Relaxed structures from a DFT study of these cases:
- solid Sn(C9H15N2Si)Cl3 (C9H15N2Si has SMILES Cc1cccc([N-][Si](C)(C)C)n1); molecular crystal, 4 formula units per primitive cell
- gaseous Sn(C9H15N2Si)Cl3 (C9H15N2Si has SMILES Cc1cccc([N-][Si](C)(C)C)n1); 4 formula units per primitive cell

They can include metastable forms, forms that only their symmetry keeps from distorting, and reference structures, such as a clean host or a free molecule. Many lattices were held, and may come from another functional.

The crystal (Sn(C9H15N2Si)Cl3), relaxed in rev-vdW-DF2 with the lattice free:
{"group": "P-1", "cell": {"a": 9.238, "b": 9.589, "c": 17.638, "alpha": 92.41, "beta": 90.54, "gamma": 104.31}, "sites": [["C", "2i", 0.0046, 0.7433, 0.7413], ["C", "2i", 0.0178, 0.6761, 0.9474], ["C", "2i", 0.0317, 0.2869, 0.454], ["C", "2i", 0.0657, 0.6861, 0.8666], ["C", "2i", 0.1118, 0.6304, 0.2553], ["C", "2i", 0.1243, 0.006, 0.4151], ["C", "2i", 0.1354, 0.633, 0.334], ["C", "2i", 0.1371, 0.7142, 0.7132], ["C", "2i", 0.1956, 0.6535, 0.8405], ["C", "2i", 0.2299, 0.6656, 0.2059], ["C", "2i", 0.2312, 0.6706, 0.7639], ["C", "2i", 0.2811, 0.6714, 0.363], ["C", "2i", 0.3019, 0.3231, 0.9226], ["C", "2i", 0.3211, 0.6806, 0.4458], ["C", "2i", 0.348, 0.0179, 0.8986], ["C", "2i", 0.3526, 0.2992, 0.4076], ["C", "2i", 0.3761, 0.7057, 0.2371], ["C", "2i", 0.397, 0.7326, 0.041], ["Cl", "2i", 0.1183, 0.1279, 0.7495], ["Cl", "2i", 0.1387, 0.0046, 0.0958], ["Cl", "2i", 0.3024, 0.4064, 0.6304], ["Cl", "2i", 0.3476, 0.0199, 0.606], ["Cl", "2i", 0.3969, 0.0629, 0.2518], ["Cl", "2i", 0.3985, 0.3776, 0.1482], ["H", "2i", 0.0024, 0.399, 0.7678], ["H", "2i", 0.0054, 0.948, 0.4116], ["H", "2i", 0.0161, 0.7834, 0.9719], ["H", "2i", 0.0333, 0.3966, 0.4371], ["H", "2i", 0.0413, 0.6081, 0.3723], ["H", "2i", 0.0767, 0.2945, 0.5126], ["H", "2i", 0.0847, 0.7776, 0.5457], ["H", "2i", 0.0939, 0.6316, 0.9817], ["H", "2i", 0.0966, 0.3927, 0.0492], ["H", "2i", 0.1659, 0.7287, 0.654], ["H", "2i", 0.1667, 0.9996, 0.4732], ["H", "2i", 0.1858, 0.9507, 0.3756], ["H", "2i", 0.2044, 0.3062, 0.8839], ["H", "2i", 0.2105, 0.6647, 0.145], ["H", "2i", 0.2229, 0.6335, 0.4793], ["H", "2i", 0.2493, 0.9834, 0.8605], ["H", "2i", 0.2615, 0.2896, 0.9793], ["H", "2i", 0.2699, 0.619, 0.88], ["H", "2i", 0.3112, 0.9954, 0.9571], ["H", "2i", 0.3152, 0.7969, 0.0518], ["H", "2i", 0.3355, 0.6497, 0.7435], ["H", "2i", 0.3415, 0.6169, 0.0425], ["H", "2i", 0.3578, 0.4389, 0.9274], ["H", "2i", 0.3656, 0.7941, 0.4655], ["H", "2i", 0.3738, 0.3265, 0.4687], ["H", "2i", 0.3797, 0.4005, 0.3774], ["H", "2i", 0.4087, 0.6238, 0.4567], ["H", "2i", 0.4272, 0.9528, 0.8833], ["H", "2i", 0.4296, 0.2344, 0.3884], ["H", "2i", 0.4388, 0.7536, 0.983], ["N", "2i", 0.0234, 0.2696, 0.183], ["N", "2i", 0.1056, 0.2118, 0.2952], ["N", "2i", 0.3946, 0.705, 0.3141], ["N", "2i", 0.4893, 0.2516, 0.7975], ["Si", "2i", 0.1519, 0.1993, 0.3924], ["Si", "2i", 0.4364, 0.2147, 0.8928], ["Sn", "2i", 0.2236, 0.1787, 0.1966], ["Sn", "2i", 0.3582, 0.2138, 0.6957]]}

A free molecule (9 C, 3 Cl, 15 H, 2 N, 1 Si and 1 Sn atoms), relaxed in rev-vdW-DF2:
31
pbc="F F F"
H -1.694 2.467 -2.812
H -2.135 0.893 -0.951
H 0.655 2.979 -3.516
H 3.057 2.614 -3.193
H 3.438 0.956 -2.633
H 3.489 2.301 -1.484
H -3.147 0.433 1.012
H -3.678 -1.174 1.537
H -3.198 -0.928 -0.152
H -1.812 -3.547 1.794
H -1.233 -3.291 0.13
H -0.069 -3.37 1.478
H 0.023 -0.934 3.56
H -1.721 -1.142 3.849
H -1.092 0.436 3.314
Cl 3.284 -1.77 -1.113
Cl 2.352 -2.083 2.334
Cl 3.397 1.23 1.451
C -0.855 1.994 -2.296
C -1.117 1.115 -1.255
C 0.454 2.288 -2.698
C -0.018 0.515 -0.602
C 1.512 1.677 -2.03
N 1.242 0.827 -1.023
N 0.014 -0.372 0.435
C 2.953 1.906 -2.361
C -2.963 -0.645 0.885
C -1.066 -3.013 1.183
C -0.977 -0.654 3.199
Si -1.237 -1.164 1.417
Sn 2.141 -0.541 0.539
